Relaxed structures: Pm-3m VIr3(100) on Pnma Sb2S3(100)

3 cells of VIr3(100) on 1 of Sb2S3(100), with [010] along [010]; the film is strained by +1.0% and −1.6% in the plane and +0.3% along its normal. The learned potential PET-MAD placed the film on the substrate, for up to three pairs of terminations. DFT then relaxed up to 6 Å on each side of the interface, with the rest of the substrate held and the rest of the film rigid, and the same atoms of each slab alone.

The interface (36 Ir, 24 S, 16 Sb and 12 V atoms), relaxed in r2SCAN+rVV10:
88
Lattice="3.8389 0 0 0 11.2201 0 0 0 50.4" pbc="T T F"
S 0.951 2.081 6.792
Sb 2.872 0.428 7.481
S 2.871 4.945 7.532
S 0.956 9.772 8.608
Sb 0.952 3.829 8.72
Sb 2.875 7.598 9.469
S 2.874 1.307 9.752
S 0.954 6.249 10.503
Sb 0.949 10.801 10.844
S 2.873 9.023 11.52
S 0.96 3.47 12.522
Sb 2.879 5.224 13.174
S 2.879 0.681 13.446
S 0.96 6.979 14.295
Sb 0.96 1.948 14.54
Sb 2.879 9.272 15.195
S 2.879 4.241 15.44
S 0.96 10.539 16.289
Sb 0.96 5.997 16.56
S 2.879 7.751 17.213
S 0.96 2.14 18.244
Sb 2.879 0.387 18.896
S 2.879 4.929 19.168
S 0.96 9.851 20.016
Sb 0.96 3.662 20.261
Sb 2.879 7.558 20.917
S 2.879 1.369 21.162
S 0.96 6.291 22.01
Sb 0.96 10.834 22.282
S 2.879 9.08 22.934
S 0.994 3.703 23.946
S 2.855 0.645 24.786
Sb 3.067 5.459 24.779
Sb 0.911 1.969 25.749
S 0.87 6.982 26.277
S 2.877 4.077 26.823
Sb 0.576 5.577 28.207
Sb 0.98 10.682 28.413
S 2.639 8.259 28.911
S 1.017 2.626 29.056
Ir 2.956 6.427 30.345
Ir 2.928 10.186 30.32
Ir 2.936 2.695 30.495
V 1.032 4.558 30.544
V 1.007 0.858 30.612
V 0.994 8.316 30.553
Ir 2.926 0.812 32.317
Ir 2.934 4.588 32.304
Ir 1.011 6.456 32.299
Ir 2.906 8.312 32.285
Ir 1.007 10.153 32.305
Ir 1.009 2.721 32.367
Ir 2.921 6.445 34.222
Ir 2.922 10.178 34.226
V 1.013 0.829 34.329
Ir 2.925 2.701 34.255
V 1.014 4.571 34.315
V 1.016 8.303 34.306
Ir 2.928 0.83 36.148
Ir 1.008 2.7 36.148
Ir 2.928 4.57 36.148
Ir 1.008 6.44 36.148
Ir 2.928 8.31 36.148
Ir 1.008 10.18 36.148
V 1.008 0.83 38.053
Ir 2.928 2.7 38.053
V 1.008 4.57 38.053
Ir 2.928 6.44 38.053
V 1.008 8.31 38.053
Ir 2.928 10.18 38.053
Ir 2.927 0.831 39.94
Ir 1.008 2.7 39.93
Ir 2.927 4.571 39.94
Ir 1.008 6.44 39.93
Ir 2.927 8.311 39.94
Ir 1.008 10.18 39.93
V 1.014 0.83 41.922
Ir 2.926 2.699 41.861
V 1.014 4.571 41.922
Ir 2.926 6.439 41.861
V 1.014 8.31 41.922
Ir 2.926 10.179 41.861
Ir 1.01 2.702 43.635
Ir 1.01 6.442 43.635
Ir 1.01 10.182 43.635
Ir 2.933 0.829 43.662
Ir 2.933 4.569 43.662
Ir 2.933 8.309 43.662

The strained slab of Pm-3m VIr3(100) alone (36 Ir and 12 V atoms), relaxed in r2SCAN+rVV10:
48
Lattice="3.8389 0 0 0 11.2201 0 0 0 26.88" pbc="T T F"
V 0.965 0.803 6.932
Ir 2.884 2.673 6.881
V 0.965 4.543 6.932
Ir 2.884 6.413 6.881
V 0.965 8.283 6.932
Ir 2.884 10.153 6.881
Ir 2.884 0.803 8.716
Ir 0.965 2.672 8.724
Ir 2.884 4.543 8.716
Ir 0.965 6.412 8.724
Ir 2.884 8.283 8.716
Ir 0.965 10.152 8.724
Ir 2.884 2.673 10.649
Ir 2.884 6.413 10.649
Ir 2.884 10.153 10.649
V 0.966 0.803 10.687
V 0.966 4.543 10.687
V 0.966 8.283 10.687
Ir 2.884 0.803 12.542
Ir 0.965 2.673 12.542
Ir 2.884 4.543 12.542
Ir 0.965 6.413 12.542
Ir 2.884 8.283 12.542
Ir 0.965 10.153 12.542
V 0.965 0.803 14.448
Ir 2.884 2.673 14.448
V 0.965 4.543 14.448
Ir 2.884 6.413 14.448
V 0.965 8.283 14.448
Ir 2.884 10.153 14.448
Ir 2.884 0.804 16.334
Ir 0.965 2.673 16.325
Ir 2.884 4.544 16.334
Ir 0.965 6.413 16.325
Ir 2.884 8.284 16.334
Ir 0.965 10.153 16.325
V 0.971 0.803 18.316
Ir 2.883 2.672 18.256
V 0.971 4.543 18.316
Ir 2.883 6.412 18.256
V 0.971 8.283 18.316
Ir 2.883 10.152 18.256
Ir 0.967 2.674 20.03
Ir 0.967 6.414 20.03
Ir 0.967 10.154 20.03
Ir 2.89 0.802 20.057
Ir 2.89 4.542 20.057
Ir 2.89 8.282 20.057

The interface (36 Ir, 24 S, 16 Sb and 12 V atoms), relaxed in r2SCAN+rVV10:
88
Lattice="3.8389 0 0 0 11.2201 0 0 0 50.4" pbc="T T F"
S 0.951 2.081 6.647
Sb 2.872 0.428 7.337
S 2.871 4.945 7.388
S 0.956 9.772 8.464
Sb 0.952 3.829 8.575
Sb 2.875 7.598 9.325
S 2.874 1.307 9.607
S 0.954 6.249 10.359
Sb 0.949 10.801 10.7
S 2.873 9.023 11.375
S 0.96 3.47 12.378
Sb 2.879 5.224 13.03
S 2.879 0.681 13.302
S 0.96 6.979 14.15
Sb 0.96 1.948 14.395
Sb 2.879 9.272 15.051
S 2.879 4.241 15.296
S 0.96 10.539 16.144
Sb 0.96 5.997 16.416
S 2.879 7.751 17.068
S 0.96 2.14 18.099
Sb 2.879 0.387 18.752
S 2.879 4.929 19.023
S 0.96 9.851 19.872
Sb 0.96 3.662 20.117
Sb 2.879 7.558 20.772
S 2.879 1.369 21.017
S 0.96 6.291 21.866
Sb 0.96 10.834 22.138
S 2.879 9.08 22.79
S 0.94 3.544 23.634
Sb 2.847 5.675 24.674
S 2.858 0.456 24.978
Sb 0.937 2.297 25.613
S 0.935 6.961 25.802
S 2.854 3.977 26.697
Sb 2.865 10.33 27.058
S 0.947 0.461 28.257
Sb 0.932 5.153 28.4
S 2.849 7.814 29.032
Ir 2.85 5.783 30.414
Ir 0.93 0.19 30.521
Ir 0.93 7.679 30.517
Ir 2.849 2.08 30.574
Ir 0.93 3.9 30.616
Ir 2.849 9.562 30.564
V 0.929 2.02 32.262
V 0.93 5.798 32.307
V 0.929 9.55 32.264
Ir 2.85 0.192 32.38
Ir 2.849 3.958 32.372
Ir 2.849 7.648 32.358
Ir 0.929 0.191 34.299
Ir 2.849 2.069 34.308
Ir 0.93 3.947 34.308
Ir 2.849 5.809 34.264
Ir 0.93 7.671 34.305
Ir 2.849 9.533 34.281
Ir 2.849 0.192 36.166
V 0.929 2.062 36.166
Ir 2.849 3.932 36.166
V 0.929 5.802 36.166
Ir 2.849 7.672 36.166
V 0.929 9.542 36.166
Ir 0.929 0.192 38.072
Ir 2.849 2.062 38.072
Ir 0.929 3.932 38.072
Ir 2.849 5.802 38.072
Ir 0.929 7.672 38.072
Ir 2.849 9.542 38.072
V 0.933 2.061 39.906
V 0.933 5.801 39.906
V 0.933 9.541 39.906
Ir 2.847 0.19 39.988
Ir 2.847 3.93 39.988
Ir 2.847 7.67 39.988
Ir 0.93 0.19 41.908
Ir 2.849 2.061 41.917
Ir 0.93 3.929 41.908
Ir 2.849 5.801 41.917
Ir 0.93 7.67 41.908
Ir 2.849 9.541 41.917
V 0.937 2.061 43.685
V 0.937 5.801 43.685
V 0.937 9.541 43.685
Ir 2.849 0.189 43.792
Ir 2.849 3.929 43.792
Ir 2.849 7.669 43.792

The strained slab of Pm-3m VIr3(100) alone (36 Ir and 12 V atoms), relaxed in r2SCAN+rVV10:
48
Lattice="3.8389 0 0 0 11.2201 0 0 0 26.88" pbc="T T F"
Ir 0.921 0.168 6.848
Ir 2.841 2.038 6.839
Ir 0.921 3.909 6.848
Ir 2.841 5.778 6.839
Ir 0.921 7.649 6.848
Ir 2.841 9.518 6.839
V 0.922 2.038 8.506
V 0.922 5.778 8.506
V 0.922 9.518 8.506
Ir 2.841 0.168 8.656
Ir 2.841 3.908 8.656
Ir 2.841 7.648 8.656
Ir 0.921 0.168 10.572
Ir 2.841 2.038 10.562
Ir 0.921 3.908 10.572
Ir 2.841 5.778 10.562
Ir 0.921 7.648 10.572
Ir 2.841 9.518 10.562
Ir 2.841 0.168 12.431
V 0.921 2.038 12.431
Ir 2.841 3.908 12.431
V 0.921 5.778 12.431
Ir 2.841 7.648 12.431
V 0.921 9.518 12.431
Ir 0.921 0.168 14.336
Ir 2.841 2.038 14.336
Ir 0.921 3.908 14.336
Ir 2.841 5.778 14.336
Ir 0.921 7.648 14.336
Ir 2.841 9.518 14.336
V 0.925 2.036 16.17
V 0.925 5.776 16.17
V 0.925 9.516 16.17
Ir 2.839 0.166 16.252
Ir 2.839 3.906 16.252
Ir 2.839 7.646 16.252
Ir 0.922 0.165 18.172
Ir 2.841 2.037 18.181
Ir 0.922 3.905 18.172
Ir 2.841 5.777 18.181
Ir 0.922 7.645 18.172
Ir 2.841 9.517 18.181
V 0.929 2.036 19.949
V 0.929 5.776 19.949
V 0.929 9.516 19.949
Ir 2.841 0.165 20.056
Ir 2.841 3.905 20.056
Ir 2.841 7.645 20.056
